Relaxed structures: Pmc21 AlInN2(010) [wurtzite (10-10)] on I-4 ZnGa2S4(100)

3 cells of AlInN2(010) on 1 of ZnGa2S4(100), with [001] along [010]; the film is strained by +4.8% and −1.7% in the plane and −1.2% along its normal. The learned potential PET-MAD placed the film on the substrate, for up to three pairs of terminations. DFT then relaxed up to 6 Å on each side of the interface, with the rest of the substrate held and the rest of the film rigid, and the same atoms of each slab alone.

The interface (24 Al, 14 Ga, 24 In, 48 N, 28 S and 7 Zn atoms), relaxed in r2SCAN+rVV10:
145
Lattice="5.2788 0 0 0 10.3367 0 0 0 53.76" pbc="T T F"
S 1.373 1.212 6.555
S 3.924 3.956 6.668
Ga 2.604 2.518 7.796
Zn 0.304 0.399 8.279
Ga 4.95 4.748 8.391
S 3.95 6.545 9.308
S 3.9 1.396 9.415
S 1.371 3.785 9.4
S 1.383 8.983 9.352
Zn 2.616 5.214 10.734
Ga 0.016 7.769 10.708
Ga 2.666 10.332 10.699
S 1.312 1.339 11.972
S 4.01 3.832 12.011
S 3.907 8.981 12.045
S 1.33 6.544 12.107
Zn 0 0 13.35
Ga 2.639 2.584 13.35
Ga 0 5.168 13.35
S 3.942 6.524 14.61
S 3.976 1.356 14.73
S 1.26 3.813 14.687
S 1.38 8.981 14.653
Ga 2.639 0 15.99
Zn 2.639 5.168 15.99
Ga 0 7.753 15.99
S 1.302 1.356 17.249
S 4.019 3.813 17.292
S 3.899 8.981 17.327
S 1.337 6.524 17.369
Zn 0 0 18.629
Ga 2.639 2.584 18.629
Ga 0 5.168 18.629
S 3.959 6.51 19.936
S 1.324 8.863 19.901
S 3.973 1.321 19.988
S 1.288 3.864 19.964
Ga 2.645 10.2 21.126
Zn 2.679 5.168 21.371
Ga 0.025 7.649 21.368
S 1.257 1.396 22.101
S 3.864 8.93 22.617
S 3.991 4.003 22.779
S 1.396 6.591 22.824
Zn 5.072 0.36 23.341
Ga 2.433 2.694 23.524
S 3.607 1.189 24.795
Ga 0.476 6.066 24.928
S 0.88 3.472 25.133
In 3.647 6.437 26.385
N 1.502 6.431 26.618
In 3.768 2.964 26.715
N 1.555 3.088 26.733
N 1.421 9.862 26.808
In 3.525 9.892 26.807
Al 0.964 8.178 27.479
Al 0.986 1.159 27.567
Al 1.017 4.813 27.588
N 4.358 8.112 27.62
N 4.414 4.744 27.66
N 4.426 1.269 27.786
N 1.731 8.127 29.236
N 1.768 1.297 29.281
N 1.762 4.732 29.28
Al 3.635 4.737 29.381
Al 3.61 8.12 29.356
Al 3.635 1.28 29.457
N 4.106 3.019 30.217
N 4.109 6.435 30.201
N 4.097 9.857 30.2
In 1.006 3.004 30.298
In 1.006 6.45 30.312
In 1.016 9.865 30.27
In 3.645 2.994 32.326
In 3.645 6.44 32.326
In 3.645 9.886 32.326
N 1.461 2.988 32.426
N 1.461 6.434 32.426
N 1.461 9.879 32.426
Al 0.977 1.269 33.24
Al 0.977 4.715 33.24
Al 0.977 8.16 33.24
N 4.38 1.277 33.362
N 4.38 4.722 33.362
N 4.38 8.168 33.362
N 1.742 1.276 34.952
N 1.742 4.721 34.952
N 1.742 8.167 34.952
Al 3.617 1.269 35.075
Al 3.617 4.714 35.075
Al 3.617 8.16 35.075
N 4.101 2.989 35.888
N 4.101 6.434 35.888
N 4.101 9.88 35.888
In 1.006 2.993 35.989
In 1.006 6.439 35.989
In 1.006 9.884 35.989
In 3.645 2.994 38.017
In 3.645 6.44 38.017
In 3.645 9.886 38.017
N 1.461 2.988 38.117
N 1.461 6.434 38.117
N 1.461 9.879 38.117
Al 0.977 1.269 38.93
Al 0.977 4.715 38.93
Al 0.977 8.16 38.93
N 4.38 1.277 39.052
N 4.38 4.722 39.052
N 4.38 8.168 39.052
N 1.742 1.276 40.642
N 1.742 4.721 40.642
N 1.742 8.167 40.642
Al 3.617 1.269 40.766
Al 3.617 4.714 40.766
Al 3.617 8.16 40.766
N 4.101 2.989 41.578
N 4.101 6.434 41.578
N 4.101 9.88 41.578
In 1.006 2.993 41.679
In 1.006 6.439 41.679
In 1.006 9.884 41.679
In 3.662 2.99 43.708
In 3.662 6.436 43.708
In 3.662 9.882 43.708
N 1.474 2.992 43.799
N 1.474 6.437 43.799
N 1.474 9.883 43.799
Al 0.98 1.269 44.558
Al 0.98 4.715 44.558
Al 0.98 8.16 44.558
N 4.389 1.269 44.727
N 4.389 4.714 44.727
N 4.389 8.16 44.727
N 1.755 1.268 46.308
N 1.755 4.714 46.308
N 1.755 8.159 46.308
Al 3.634 1.268 46.504
Al 3.634 4.713 46.504
Al 3.634 8.159 46.504
In 0.855 2.991 47.119
In 0.855 6.436 47.119
In 0.855 9.882 47.119
N 4.08 2.99 47.22
N 4.08 6.436 47.22
N 4.08 9.881 47.22

The strained slab of Pmc21 AlInN2(010) [wurtzite (10-10)] alone (24 Al, 24 In and 48 N atoms), relaxed in r2SCAN+rVV10:
96
Lattice="5.2788 0 0 0 10.3367 0 0 0 33.6" pbc="T T F"
N 1.43 2.987 6.583
N 1.43 6.432 6.583
N 1.43 9.878 6.583
In 3.489 2.987 6.666
In 3.489 6.433 6.666
In 3.489 9.878 6.666
Al 0.986 1.264 7.283
Al 0.986 4.71 7.283
Al 0.986 8.155 7.283
N 4.386 1.264 7.488
N 4.386 4.71 7.488
N 4.386 8.155 7.488
N 1.741 1.264 9.07
N 1.741 4.709 9.07
N 1.741 8.155 9.07
Al 3.608 1.264 9.233
Al 3.608 4.71 9.233
Al 3.608 8.155 9.233
N 4.1 2.987 10
N 4.1 6.433 10
N 4.1 9.878 10
In 1.012 2.986 10.08
In 1.012 6.432 10.08
In 1.012 9.877 10.08
In 3.634 2.989 12.124
In 3.634 6.435 12.124
In 3.634 9.88 12.124
N 1.45 2.983 12.224
N 1.45 6.428 12.224
N 1.45 9.874 12.224
Al 0.966 1.264 13.038
Al 0.966 4.709 13.038
Al 0.966 8.155 13.038
N 4.369 1.271 13.16
N 4.369 4.717 13.16
N 4.369 8.162 13.16
N 1.731 1.27 14.75
N 1.731 4.716 14.75
N 1.731 8.161 14.75
Al 3.606 1.263 14.873
Al 3.606 4.709 14.873
Al 3.606 8.154 14.873
N 4.09 2.983 15.686
N 4.09 6.429 15.686
N 4.09 9.874 15.686
In 0.995 2.988 15.787
In 0.995 6.433 15.787
In 0.995 9.879 15.787
In 3.634 2.989 17.815
In 3.634 6.435 17.815
In 3.634 9.88 17.815
N 1.45 2.983 17.915
N 1.45 6.428 17.915
N 1.45 9.874 17.915
Al 0.966 1.264 18.728
Al 0.966 4.709 18.728
Al 0.966 8.155 18.728
N 4.369 1.271 18.85
N 4.369 4.717 18.85
N 4.369 8.162 18.85
N 1.731 1.27 20.44
N 1.731 4.716 20.44
N 1.731 8.161 20.44
Al 3.606 1.263 20.563
Al 3.606 4.709 20.563
Al 3.606 8.154 20.563
N 4.09 2.983 21.376
N 4.09 6.429 21.376
N 4.09 9.874 21.376
In 0.995 2.988 21.477
In 0.995 6.433 21.477
In 0.995 9.879 21.477
In 3.651 2.985 23.506
In 3.651 6.431 23.506
In 3.651 9.876 23.506
N 1.463 2.986 23.597
N 1.463 6.432 23.597
N 1.463 9.877 23.597
Al 0.969 1.264 24.356
Al 0.969 4.709 24.356
Al 0.969 8.155 24.356
N 4.378 1.263 24.525
N 4.378 4.709 24.525
N 4.378 8.154 24.525
N 1.744 1.263 26.106
N 1.744 4.708 26.106
N 1.744 8.154 26.106
Al 3.623 1.262 26.302
Al 3.623 4.708 26.302
Al 3.623 8.153 26.302
In 0.844 2.985 26.917
In 0.844 6.431 26.917
In 0.844 9.876 26.917
N 4.069 2.985 27.018
N 4.069 6.43 27.018
N 4.069 9.876 27.018
